Relaxed surfaces of TaVP2O10 (P4/n)

Miller indices refer to the conventional cell with roughly a = 6.2 Å, c = 8.2 Å. A slab's termination, or an adsorbate's site, needn't be the most stable one. Unless it was free, the lattice is the bulk crystal's, which may come from another functional.

A (001) slab (40 O, 8 P, 4 Ta and 4 V atoms), relaxed in r2SCAN with the first 30 atoms held:
56
Lattice="6.2048 0 0 0 6.2048 0 0 0 33.2462" pbc="T T F"
Ta 4.654 4.654 11.783
O 1.551 1.551 11.94
V 1.551 1.551 13.538
O 4.654 4.654 13.525
O 3.418 1.378 13.785
O 5.889 1.724 13.785
O 1.724 3.418 13.785
O 1.378 5.889 13.785
P 4.654 1.551 14.678
P 1.551 4.654 14.678
O 4.827 0.316 15.571
O 4.481 2.787 15.571
O 0.316 4.481 15.571
O 2.787 4.827 15.571
O 1.551 1.551 15.831
V 4.654 4.654 15.818
O 4.654 4.654 17.416
Ta 1.551 1.551 17.572
O 3.448 1.24 17.99
O 5.859 1.862 17.99
O 1.862 3.448 17.99
O 1.24 5.859 17.99
P 4.654 1.551 18.868
P 1.551 4.654 18.868
O 4.964 0.346 19.746
O 4.343 2.756 19.746
O 0.346 4.343 19.746
O 2.756 4.964 19.746
Ta 4.654 4.654 20.164
O 1.551 1.551 20.32
O 1.551 1.551 7.362
Ta 1.551 1.551 9.061
O 3.463 1.226 9.508
O 5.844 1.876 9.508
O 1.876 3.463 9.508
O 1.226 5.844 9.508
P 4.654 1.551 10.392
P 1.551 4.654 10.392
O 4.955 0.332 11.274
O 4.352 2.771 11.274
O 0.332 4.352 11.274
O 2.771 4.955 11.274
V 1.551 1.551 21.906
O 4.654 4.654 21.897
O 3.392 1.394 22.28
O 5.915 1.708 22.28
O 1.708 3.392 22.28
O 1.394 5.915 22.28
P 4.654 1.551 23.167
P 1.551 4.654 23.167
O 4.821 0.32 24.043
O 4.486 2.782 24.043
O 0.32 4.486 24.043
O 2.782 4.821 24.043
V 4.654 4.654 24.316
O 4.654 4.654 25.866

A (100) slab (40 O, 8 P, 4 Ta and 4 V atoms), relaxed in r2SCAN:
56
Lattice="6.2048 0 0 0 8.3805 0 0 0 26.678" pbc="T T F"
O 1.476 3.034 7.211
O 1.475 7.405 7.348
O 2.866 4.923 8.205
P 1.578 3.986 8.302
O 0.275 4.907 8.437
P 1.557 8.242 8.541
O 2.848 0.769 8.584
O 4.662 2.602 8.643
O 4.65 7.154 8.609
Ta 4.647 5.41 8.737
O 0.258 0.741 8.762
V 4.643 1.032 8.929
O 1.73 3.418 9.759
O 1.679 7.424 9.895
O 4.453 5.175 10.606
O 4.508 0.984 10.708
O 5.836 3.354 11.508
O 1.552 1.219 11.626
Ta 1.547 2.962 11.628
O 5.866 7.468 11.576
V 1.539 7.221 11.682
P 4.663 4.254 11.843
O 1.541 5.62 11.763
O 3.408 7.491 11.948
P 4.662 8.35 11.887
O 3.429 3.391 11.999
O 4.866 0.81 13.128
O 4.918 5.097 13.065
O 1.339 7.571 13.55
O 1.287 3.283 13.613
O 2.797 0.89 14.73
O 2.776 4.989 14.679
P 1.543 0.031 14.791
P 1.542 4.127 14.835
O 4.664 2.761 14.915
V 4.666 1.16 14.996
O 0.339 0.912 15.102
Ta 4.658 5.418 15.05
O 4.653 7.162 15.052
O 0.369 5.027 15.17
O 1.697 7.397 15.97
O 1.752 3.205 16.072
O 4.526 0.956 16.783
O 4.475 4.962 16.919
V 1.562 7.348 17.749
Ta 1.558 2.971 17.941
O 5.947 7.639 17.916
O 1.543 5.779 18.035
P 4.648 0.138 18.137
O 1.555 1.226 18.069
O 3.356 7.611 18.094
O 5.93 3.474 18.241
P 4.626 4.395 18.376
O 3.338 3.458 18.473
O 4.73 0.975 19.33
O 4.729 5.347 19.467

A (210) slab (80 O, 16 P, 8 Ta and 8 V atoms), relaxed in r2SCAN:
112
Lattice="8.3805 0 0 0 13.8744 0 0 0 25.4076" pbc="T T F"
O 4.248 10.96 6.291
O 5.649 4.037 6.788
O 2.313 3.517 7.433
O 2.097 10.127 7.368
P 3.774 10.308 7.49
O 4.097 8.778 7.665
O 2.825 0.267 7.855
Ta 4.379 3.981 7.941
O 7.356 0.267 7.954
O 3.662 5.881 7.954
O 7.746 6.424 7.96
O 8.144 8.999 8.02
V 0.843 3.419 8.135
P 1.147 9.478 8.432
O 4.437 2.097 8.482
O 0.608 1.885 8.734
P 3.741 0.739 8.891
O 1.847 8.163 8.902
O 4.161 10.917 8.872
Ta 3.71 7.445 9.01
V 7.39 7.485 9.085
P 8.104 0.45 9.195
O 5.695 7.55 9.182
O 0.84 4.548 9.432
O 1.007 10.615 9.433
O 4.811 13.611 9.399
O 5.257 4.515 9.595
O 0.746 13.299 9.64
O 6.816 11.858 10.224
O 3.014 1.107 10.255
O 7.376 1.035 10.409
Ta 5.088 11.917 10.387
O 3.53 6.091 10.514
O 7.623 6.142 10.454
O 3.525 8.59 10.719
O 7.851 8.688 10.67
O 3.317 3.641 10.828
P 4.299 4.81 10.789
P 8.359 4.871 10.798
V 1.173 11.837 10.781
O 2.748 12.005 10.825
O 7.495 3.65 10.956
O 5.06 10.266 11.58
Ta 2.767 2.002 11.907
O 5.559 2.078 11.94
O 1.005 5.119 11.876
O 0.984 10.316 11.888
V 7.144 1.991 11.982
O 1.014 2.082 11.968
O 5.151 4.994 12.021
P 0.162 9.017 11.97
P 4.285 9.015 11.972
O 0.793 12.932 12.232
O 4.957 12.901 12.171
O 1.068 7.811 12.364
O 5.237 7.84 12.354
O 3.139 0.457 13.029
O 7.309 0.486 13.018
O 7.583 9.239 13.15
O 3.419 9.27 13.211
O 3.226 3.302 13.362
O 2.818 6.218 13.442
O 7.363 6.215 13.415
V 1.233 6.305 13.4
P 4.091 13.156 13.411
P 8.214 13.154 13.412
O 7.371 3.177 13.506
Ta 5.61 6.295 13.476
O 7.392 11.854 13.494
O 3.316 11.904 13.803
O 0.881 4.646 14.425
P 0.017 3.426 14.584
P 4.078 3.487 14.594
O 5.06 4.656 14.555
O 5.629 10.165 14.557
V 7.204 10.334 14.601
O 0.526 13.482 14.712
O 4.852 13.58 14.663
O 0.752 2.155 14.929
O 4.848 2.205 14.868
O 1.001 7.262 14.973
Ta 3.288 10.253 14.995
O 5.362 7.19 15.128
O 1.56 10.312 15.158
O 7.63 8.872 15.741
O 3.121 3.781 15.789
O 7.371 11.554 15.95
O 7.537 3.749 15.951
O 3.565 8.56 15.983
O 2.682 0.747 16.201
P 0.273 7.847 16.187
V 0.987 0.811 16.298
Ta 4.668 0.851 16.372
O 6.53 0.133 16.48
P 4.636 7.558 16.492
O 4.215 11.253 16.51
O 7.769 6.413 16.648
O 3.941 6.2 16.902
P 7.23 12.692 16.95
V 7.535 4.878 17.247
O 0.63 1.872 17.423
O 4.717 2.415 17.429
Ta 4 4.316 17.443
O 1.021 8.031 17.428
O 0.233 13.171 17.363
O 5.551 8.032 17.527
O 4.279 13.392 17.716
P 4.602 11.862 17.892
O 6.065 4.781 17.95
O 6.28 12.043 18.014
O 2.731 4.259 18.596
O 4.128 11.21 19.091

A (112) slab (80 O, 16 P, 8 Ta and 8 V atoms), relaxed in r2SCAN with the first 48 atoms held:
112
Lattice="8.775 0 0 0 12.134 0 0 0 26.7418" pbc="T T F"
O 0 4.998 11.174
V 4.387 4.989 11.165
Ta 0 11.164 11.278
O 4.387 11.272 11.391
O 3.19 1.455 11.729
O 7.653 7.618 11.658
O 2.945 3.952 11.814
O 7.214 10.064 11.75
O 5.83 1.278 11.898
P 2.194 2.615 11.856
P 6.581 2.615 11.856
P 2.194 8.682 11.856
P 6.581 8.682 11.856
O 5.585 3.775 11.983
O 1.561 7.3 11.961
O 1.122 9.746 12.054
O 4.387 6.093 12.321
Ta 0 6.201 12.434
O 0 0.233 12.537
V 4.387 0.242 12.547
O 3.266 8.831 12.928
O 7.577 2.689 13.02
O 1.443 2.512 13.189
O 5.949 8.514 13.231
O 7.214 5.678 13.511
O 2.945 11.68 13.553
O 5.585 11.503 13.721
O 1.122 5.36 13.814
V 0 1.816 14.195
O 4.387 1.825 14.205
Ta 4.387 7.991 14.308
O 0 8.099 14.421
O 3.266 4.445 14.688
O 7.332 0.779 14.844
O 2.826 6.891 14.781
O 7.577 10.416 14.759
P 2.194 5.509 14.886
P 6.581 5.509 14.886
O 1.443 10.239 14.928
P 2.194 11.576 14.886
P 6.581 11.576 14.886
O 1.198 0.602 15.013
O 5.949 4.128 14.991
O 5.509 6.573 15.084
O 0 2.92 15.351
Ta 4.387 3.028 15.464
V 0 9.203 15.577
O 4.387 9.194 15.567
O 7.397 11.84 7.316
O 1.214 11.775 7.509
O 3.4 4.066 7.621
O 6.783 6.205 7.57
O 1.632 5.916 7.739
O 5.946 3.75 7.858
V 8.635 6.415 8.01
O 4.38 8.241 8.137
O 8.694 2.197 8.407
Ta 4.422 2.382 8.411
P 6.476 5 8.523
O 2.925 1.165 8.588
P 2.557 4.941 8.551
O 3.27 10.849 8.617
P 2.141 11.899 8.643
P 6.715 11.861 8.619
O 5.694 0.958 8.658
O 8.045 4.773 8.786
O 5.9 10.579 8.903
O 8.681 7.546 9.071
O 1.594 4.026 9.254
Ta 4.387 9.436 9.367
V 0.062 3.144 9.634
O 3.324 5.663 9.683
O 5.835 5.394 9.841
O 7.617 11.978 9.89
O 4.359 3.101 9.964
O 1.48 11.713 10.06
O 7.26 2.746 10.491
O 2.808 8.834 10.478
O 1.12 2.287 10.812
O 5.53 8.524 10.773
O 3.267 11.905 15.93
O 7.632 5.667 15.969
O 1.58 5.358 16.264
O 5.903 11.445 16.251
O 2.908 2.478 16.681
O 0.029 11.091 16.778
O 5.546 2.213 16.852
O 7.327 8.797 16.901
O 1.064 8.529 17.059
V 4.325 11.048 17.108
Ta 0 4.755 17.375
O 2.794 10.166 17.488
O 4.481 6.645 17.671
O 7.262 3.613 17.839
O 5.118 9.418 17.956
O 7.469 1.1 18.084
P 2.246 2.293 18.098
P 6.447 2.33 18.123
O 1.118 3.342 18.125
O 1.463 0.893 18.154
P 6.686 9.191 18.219
P 1.83 9.251 18.191
Ta 8.74 11.81 18.331
O 4.468 11.994 18.335
O 0.007 5.95 18.604
V 4.527 7.776 18.731
O 7.217 10.442 18.883
O 2.755 8.275 19.003
O 0.987 10.125 19.121
O 3.173 2.417 19.233
O 6.379 7.987 19.171
O 5.766 2.352 19.426

A (121) slab (80 O, 16 P, 8 Ta and 8 V atoms), relaxed in r2SCAN with the first 44 atoms held:
112
Lattice="10.4275 0 0 3.0432 11.7462 0 0 0 25.5232" pbc="T T F"
P 3.966 4.952 10.786
P 5.488 10.825 10.786
O 6.443 7.474 10.936
O 11.628 11.407 11.148
Ta 10.222 5.606 11.193
O 8.873 11.739 11.151
O 4.065 11.039 11.285
O 6.427 2.417 11.408
O 3.352 3.73 11.481
O 8.757 6.854 11.604
Ta 9.985 0.541 11.696
O 3.949 6.154 11.738
O 11.621 6.486 11.741
O 6.379 10.42 11.953
P 5.812 1.196 12.103
P 7.334 7.069 12.103
O 9.881 9.505 12.164
O 9.191 2.211 12.369
O 4.36 1.496 12.494
V 3.036 7.645 12.461
O 1.766 1.929 12.56
O 6.813 5.776 12.718
O 9.701 4.605 12.805
O 4.321 8.452 12.964
O 12.154 8.885 13.03
V 3.05 2.737 13.062
O 7.323 8.171 13.155
O 6.633 0.876 13.359
P 9.18 3.313 13.42
P 10.702 9.186 13.42
O 13.179 11.708 13.57
O 4.893 3.895 13.783
O 2.138 4.227 13.785
Ta 6.529 9.841 13.828
O 7.757 3.527 13.92
O 2.735 6.652 14.042
O 10.087 7.964 14.115
O 5.065 11.088 14.238
Ta 6.292 4.775 14.33
O 10.684 10.389 14.372
O 7.929 10.721 14.375
O 10.071 2.908 14.588
P 2.12 5.43 14.737
P 3.642 11.303 14.737
O 3.549 1.307 6.812
O 8.328 0.577 6.977
O 3.406 0.023 7.546
O 7.232 8.99 7.45
O 2.122 8.007 8.19
P 7.76 0.549 8.303
O 10.01 3.213 8.304
O 7.397 4.17 8.279
O 4.932 7.476 8.447
Ta 3.458 1.55 8.675
O 7.49 6.547 8.714
O 9.992 11.13 8.812
O 1.979 2.686 8.916
O 12.833 10.455 8.919
O 5.147 2.357 9.024
V 3.435 7.086 9.009
Ta 6.73 8.343 8.957
P 8.178 5.246 9.119
O 7.704 1.725 9.236
O 9.652 5.716 9.229
P 12.378 9.123 9.318
P 10.902 2.88 9.409
O 3.11 5.376 9.533
V 6.563 3.233 9.712
O 5.532 9.784 9.686
O 10.977 8.966 9.909
O 8.349 9.366 9.947
O 10.577 1.54 10.128
O 3.011 0.4 10.205
O 5.357 4.638 10.262
O 2.952 8.297 10.362
O 11.045 3.943 10.543
O 7.94 4.535 10.486
V 9.668 10.197 10.469
O 8.574 5.846 15.037
O 5.469 6.439 14.98
V 6.846 0.185 15.054
O 3.134 2.085 15.161
O 11.157 5.743 15.262
O 3.076 9.982 15.318
O 5.937 8.842 15.395
O 8.165 1.016 15.577
O 5.537 1.416 15.614
O 0.555 0.598 15.837
V 9.951 7.149 15.811
O 2.976 5.005 15.991
P 5.612 7.501 16.115
P 4.136 1.258 16.206
O 6.862 4.666 16.294
O 8.81 8.656 16.288
P 8.336 5.135 16.404
V 2.652 3.296 16.514
O 11.367 8.025 16.499
Ta 9.784 2.039 16.566
O 4.108 7.695 16.607
O 6.724 11.673 16.604
O 9.565 10.998 16.711
O 9.024 3.835 16.809
Ta 2.629 8.832 16.848
O 1.155 2.905 17.077
O 9.117 6.212 17.245
O 6.504 7.169 17.219
P 8.754 9.833 17.22
O 3.964 2.375 17.333
O 13.108 10.359 17.978
O 9.282 1.391 18.073
O 8.186 9.804 18.547
O 2.537 9.075 18.712
